Relaxed structures: Pnma LaScO3(001) on Pm-3m SrTiO3(110)

1 cell of LaScO3(001) on 2 of SrTiO3(110), with [100] along [1-10]; the film is strained by −3.5% and −4.6% in the plane and +3.1% along its normal. The learned potential PET-MAD placed the film on the substrate, for up to three pairs of terminations. DFT then relaxed up to 6 Å on each side of the interface, with the rest of the substrate held and the rest of the film rigid, and the same atoms of each slab alone.

The interface (14 La, 84 O, 14 Sc, 14 Sr and 14 Ti atoms), relaxed in r2SCAN+rVV10:
140
Lattice="0 5.5182 0 -7.804 0 0 0 0 53.76" pbc="T T F"
O -5.85 4.438 7.458
O -1.948 4.438 7.458
O -7.802 2.602 8.363
O -3.9 2.602 8.363
Sr -7.802 0.075 8.54
Sr -3.901 0.075 8.54
Ti -5.852 3.034 8.486
Ti -1.95 3.034 8.486
O -5.852 1.203 9.776
O -1.95 1.203 9.776
O -5.854 3.964 10.037
O -1.952 3.964 10.037
Ti -5.851 0.065 11.264
Ti -1.949 0.065 11.264
Sr -7.803 2.793 11.31
Sr -3.901 2.793 11.31
O -3.902 5.502 11.271
O 0 5.502 11.271
O -5.853 1.38 12.656
O -1.951 1.38 12.656
O -5.853 4.139 12.656
O -1.951 4.139 12.656
Sr -3.902 0 14.036
Sr 0 0 14.036
Ti -5.853 2.759 14.036
O -3.902 2.759 14.036
Ti -1.951 2.759 14.036
O 0 2.759 14.036
O -5.853 1.38 15.416
O -1.951 1.38 15.416
O -5.853 4.139 15.416
O -1.951 4.139 15.416
Ti -5.853 0 16.795
O -3.902 0 16.795
Ti -1.951 0 16.795
O 0 0 16.795
Sr -3.902 2.759 16.795
Sr 0 2.759 16.795
O -5.853 1.38 18.175
O -1.951 1.38 18.175
O -5.853 4.139 18.175
O -1.951 4.139 18.175
Sr -3.902 0 19.554
Sr 0 0 19.554
Ti -5.853 2.759 19.554
O -3.902 2.759 19.554
Ti -1.951 2.759 19.554
O 0 2.759 19.554
O -5.889 4.16 20.908
O -1.913 4.159 20.909
O -5.89 1.404 20.962
O -1.912 1.404 20.961
O -3.9 0.01 22.182
Sr -3.906 2.736 22.296
Sr -0.007 2.772 22.257
Ti -5.842 5.51 22.318
Ti -1.978 5.511 22.318
O -7.801 5.509 22.411
O -5.707 4.082 23.638
O -2.09 4.083 23.642
O -5.724 1.302 23.764
O -2.074 1.304 23.763
O -7.8 2.733 24.772
Sr -0.009 0.057 25.012
Sr -3.91 5.468 24.999
Ti -5.917 2.774 25.082
Ti -1.929 2.773 25.091
O -3.894 2.746 25.36
O -6.128 4.179 26.357
O -1.67 4.173 26.361
O -6.154 1.584 26.606
O -1.646 1.579 26.601
O -3.903 0.174 27.419
La -3.908 2.615 27.88
La -0.003 2.88 27.865
Sc -5.829 5.498 27.925
Sc -1.979 5.498 27.927
O -0.002 5.395 28.432
O -5.433 3.911 29.172
O -2.38 3.912 29.172
O -5.483 1.155 29.587
O -2.323 1.155 29.588
O -0.004 2.65 30.219
La -0.001 0.168 30.837
Sc -5.855 2.759 30.833
Sc -1.957 2.76 30.833
La -3.903 5.355 30.79
O -3.906 2.879 31.422
O -6.265 4.367 32.067
O -1.545 4.374 32.06
O -6.275 1.602 32.505
O -1.551 1.614 32.515
O -3.901 0.15 33.149
La -0.004 2.93 33.712
Sc -5.854 5.514 33.742
Sc -1.952 5.514 33.744
La -3.903 2.578 33.778
O -0.004 5.368 34.336
O -5.439 3.907 34.985
O -2.358 3.899 34.977
O -5.435 1.149 35.423
O -2.355 1.139 35.434
O -0.004 2.613 36.074
La -3.901 5.337 36.634
La -0.002 0.171 36.698
Sc -5.855 2.754 36.667
Sc -1.953 2.754 36.667
O -3.902 2.908 37.26
O -6.267 4.364 37.903
O -1.548 4.372 37.896
O -6.275 1.602 38.352
O -1.551 1.614 38.361
O -3.901 0.15 38.996
La -3.903 2.578 39.624
La -0.004 2.93 39.559
Sc -5.854 5.514 39.589
Sc -1.952 5.514 39.59
O -0.004 5.368 40.182
O -5.439 3.907 40.831
O -2.358 3.899 40.823
O -5.399 1.147 41.246
O -2.407 1.14 41.255
O -0.001 2.584 41.915
La -0.002 0.145 42.521
Sc -5.853 2.725 42.498
Sc -1.954 2.725 42.498
La -3.907 5.374 42.529
O -3.904 2.988 43.089
O -6.265 4.341 43.717
O -1.549 4.347 43.712
O -6.146 1.459 44.098
O -1.654 1.466 44.103
O -3.902 0.146 45.327
La -3.899 2.63 45.417
Sc -5.942 5.303 45.425
Sc -1.861 5.305 45.425
La -7.802 2.645 45.482
O -7.803 0.33 46.065
O -5.787 3.501 46.337
O -2.013 3.502 46.338

The strained slab of Pnma LaScO3(001) alone (14 La, 42 O and 14 Sc atoms), relaxed in r2SCAN+rVV10:
70
Lattice="0 5.5182 0 -7.804 0 0 0 0 33.6" pbc="T T F"
O -5.917 2.007 7.123
O -1.903 2.006 7.123
O -3.91 5.167 7.412
Sc -5.772 0.199 8.01
Sc -2.047 0.198 8.011
La -3.91 2.849 8.008
La -0.009 2.885 8.043
O -0.007 5.394 8.129
O -5.623 4.058 9.365
O -2.198 4.055 9.362
O -5.441 1.174 9.721
O -2.372 1.171 9.724
O -0.007 2.503 10.369
La -0.003 0.093 10.884
La -3.907 5.366 10.943
Sc -5.867 2.764 10.967
Sc -1.951 2.764 10.967
O -3.909 2.906 11.525
O -6.303 4.36 12.207
O -1.511 4.367 12.2
O -6.278 1.597 12.639
O -1.554 1.608 12.648
O -3.904 0.145 13.283
La -0.008 2.925 13.846
La -3.907 2.573 13.911
Sc -5.857 5.508 13.875
Sc -1.955 5.508 13.877
O -0.008 5.362 14.469
O -5.442 3.902 15.118
O -2.362 3.894 15.11
O -5.439 1.144 15.556
O -2.358 1.134 15.567
O -0.007 2.608 16.207
La -0.005 0.166 16.832
Sc -5.858 2.749 16.8
Sc -1.957 2.749 16.8
La -3.904 5.332 16.767
O -3.906 2.903 17.393
O -6.271 4.359 18.036
O -1.551 4.367 18.029
O -6.278 1.597 18.485
O -1.554 1.608 18.494
O -3.904 0.145 19.129
La -0.008 2.925 19.692
Sc -5.857 5.508 19.722
Sc -1.955 5.508 19.723
La -3.907 2.573 19.758
O -0.008 5.362 20.315
O -5.442 3.902 20.965
O -2.362 3.894 20.956
O -5.402 1.142 21.379
O -2.41 1.135 21.389
O -0.005 2.579 22.048
Sc -5.856 2.719 22.631
Sc -1.958 2.72 22.631
La -0.005 0.14 22.654
La -3.91 5.369 22.663
O -3.907 2.983 23.223
O -1.552 4.342 23.846
O -6.268 4.335 23.85
O -6.149 1.454 24.231
O -1.658 1.461 24.237
O -3.905 0.141 25.46
La -3.903 2.624 25.55
La -0.002 2.64 25.616
Sc -5.945 5.298 25.558
Sc -1.864 5.3 25.559
O -0.002 0.325 26.199
O -5.79 3.496 26.471
O -2.016 3.497 26.472

The interface (14 La, 84 O, 14 Sc, 14 Sr and 14 Ti atoms), relaxed in r2SCAN+rVV10:
140
Lattice="0 5.5182 0 -7.804 0 0 0 0 53.76" pbc="T T F"
O -5.85 4.438 7.421
O -1.948 4.438 7.421
O -7.802 2.602 8.326
O -3.9 2.602 8.326
Ti -5.852 3.034 8.449
Ti -1.95 3.034 8.449
Sr -7.802 0.075 8.503
Sr -3.901 0.075 8.503
O -5.852 1.203 9.739
O -1.95 1.203 9.739
O -5.854 3.964 9.999
O -1.952 3.964 9.999
Ti -5.851 0.065 11.227
Ti -1.949 0.065 11.227
O -3.902 5.502 11.234
O 0 5.502 11.234
Sr -7.803 2.793 11.273
Sr -3.901 2.793 11.273
O -5.853 1.38 12.619
O -1.951 1.38 12.619
O -5.853 4.139 12.619
O -1.951 4.139 12.619
Sr -3.902 0 13.999
Sr 0 0 13.999
Ti -5.853 2.759 13.999
O -3.902 2.759 13.999
Ti -1.951 2.759 13.999
O 0 2.759 13.999
O -5.853 1.38 15.379
O -1.951 1.38 15.379
O -5.853 4.139 15.379
O -1.951 4.139 15.379
Ti -5.853 0 16.758
O -3.902 0 16.758
Ti -1.951 0 16.758
O 0 0 16.758
Sr -3.902 2.759 16.758
Sr 0 2.759 16.758
O -5.853 1.38 18.138
O -1.951 1.38 18.138
O -5.853 4.139 18.138
O -1.951 4.139 18.138
Sr -3.902 0 19.517
Sr 0 0 19.517
Ti -5.853 2.759 19.517
O -3.902 2.759 19.517
Ti -1.951 2.759 19.517
O 0 2.759 19.517
O -5.817 1.354 20.869
O -1.99 1.355 20.869
O -5.816 4.109 20.927
O -1.991 4.11 20.926
O -0.003 5.505 22.145
Sr -3.894 2.748 22.218
Ti -5.864 0.009 22.281
Ti -1.924 0.01 22.282
Sr -7.8 2.786 22.259
O -3.906 0.008 22.374
O -6 1.436 23.6
O -1.811 1.437 23.599
O -5.982 4.216 23.729
O -1.83 4.215 23.729
O -3.906 2.781 24.735
Sr -7.798 0.053 24.961
Ti -5.793 2.746 25.045
Sr -3.898 5.461 24.976
Ti -1.977 2.746 25.053
O -0.008 2.771 25.321
O -5.582 1.34 26.321
O -2.229 1.338 26.319
O -5.551 3.934 26.567
O -2.256 3.933 26.567
O 0 5.338 27.381
La -3.9 2.637 27.827
La -7.799 2.903 27.84
Sc -5.879 0.018 27.888
Sc -1.924 0.019 27.888
O -3.902 0.12 28.392
O -6.279 1.602 29.137
O -1.528 1.606 29.133
O -6.224 4.359 29.549
O -1.579 4.362 29.55
O -3.902 2.865 30.18
La -7.802 0.161 30.753
Sc -5.855 2.755 30.795
Sc -1.948 2.757 30.794
La -3.9 5.349 30.798
O 0 2.637 31.384
O -5.442 1.142 32.023
O -2.358 1.148 32.028
O -5.448 3.902 32.477
O -2.369 3.914 32.468
O -7.799 5.365 33.111
Sc -5.849 0.002 33.706
Sc -1.947 0.002 33.704
La -3.902 2.586 33.675
La -7.801 2.938 33.74
O -3.902 0.148 34.298
O -6.256 1.617 34.939
O -1.532 1.609 34.947
O -6.252 4.376 35.396
O -1.529 4.366 35.385
O -3.902 2.903 36.036
La -7.798 0.178 36.596
Sc -5.851 2.762 36.629
Sc -1.948 2.761 36.629
La -3.899 5.344 36.661
O -7.8 2.608 37.222
O -5.445 1.143 37.858
O -2.361 1.152 37.865
O -5.448 3.902 38.324
O -2.369 3.914 38.314
O -7.799 5.365 38.958
La -3.902 2.586 39.521
Sc -5.849 0.002 39.552
Sc -1.947 0.002 39.551
La -7.801 2.938 39.587
O -3.902 0.148 40.144
O -6.256 1.617 40.785
O -1.532 1.609 40.794
O -1.483 4.355 41.172
O -6.255 4.408 41.259
O -3.909 2.861 41.864
Sc -1.961 2.78 42.446
La -0.001 0.166 42.473
Sc -5.841 2.802 42.467
La -3.894 5.437 42.495
O -0.002 2.636 42.995
O -5.558 1.105 43.631
O -2.432 4.165 43.847
O -2.308 1.323 43.906
O -5.5 3.943 44.208
O -7.799 5.484 45.154
La -7.733 2.796 45.333
Sc -5.769 0.164 45.384
Sc -2.016 5.275 45.405
La -3.835 2.649 45.463
O -3.861 0.163 45.989
O -5.941 1.976 46.337
O -1.847 3.462 46.377

The strained slab of Pnma LaScO3(001) alone (14 La, 42 O and 14 Sc atoms), relaxed in r2SCAN+rVV10:
70
Lattice="0 5.5182 0 -7.804 0 0 0 0 33.6" pbc="T T F"
O -5.793 2.073 7.071
O -2.002 2.072 7.071
O -7.8 5.186 7.396
Sc -5.944 0.253 7.965
Sc -1.853 0.252 7.964
La -7.801 2.885 8.047
La -3.898 2.899 8.006
O -3.899 5.422 8.113
O -6.101 4.219 9.511
O -1.696 4.215 9.506
O -6.364 1.337 9.554
O -1.442 1.331 9.558
O -3.9 2.695 10.342
La -3.895 5.413 10.901
La -7.799 5.491 10.905
Sc -5.851 2.724 10.961
Sc -1.948 2.725 10.96
O -7.802 2.82 11.52
O -5.409 1.14 12.206
O -2.388 1.149 12.215
O -5.447 3.907 12.633
O -2.367 3.919 12.623
O -7.797 5.37 13.267
La -3.901 2.591 13.83
Sc -5.848 0.007 13.861
Sc -1.946 0.007 13.86
La -7.799 2.943 13.896
O -3.901 0.153 14.453
O -6.255 1.622 15.094
O -1.53 1.614 15.102
O -1.527 4.371 15.54
O -6.251 4.381 15.551
O -3.9 2.908 16.191
La -7.797 0.183 16.751
Sc -5.849 2.767 16.784
Sc -1.947 2.766 16.785
La -3.898 5.349 16.816
O -7.799 2.613 17.377
O -5.444 1.148 18.013
O -2.359 1.157 18.02
O -5.447 3.907 18.479
O -2.367 3.919 18.469
O -7.797 5.37 19.113
Sc -5.848 0.007 19.708
Sc -1.946 0.007 19.706
La -3.901 2.591 19.676
La -7.799 2.943 19.742
O -3.901 0.153 20.3
O -6.255 1.622 20.941
O -1.53 1.614 20.949
O -1.482 4.36 21.328
O -6.253 4.413 21.415
O -3.908 2.866 22.019
La 0 0.171 22.628
Sc -5.839 2.807 22.622
Sc -1.959 2.785 22.601
La -3.893 5.442 22.65
O 0 2.641 23.151
O -5.557 1.11 23.786
O -2.431 4.17 24.002
O -2.307 1.328 24.061
O -5.498 3.948 24.364
O -7.798 5.489 25.309
Sc -5.767 0.169 25.54
La -7.731 2.801 25.489
La -3.833 2.654 25.618
Sc -2.015 5.28 25.561
O -3.859 0.168 26.144
O -5.939 1.981 26.493
O -1.846 3.467 26.532
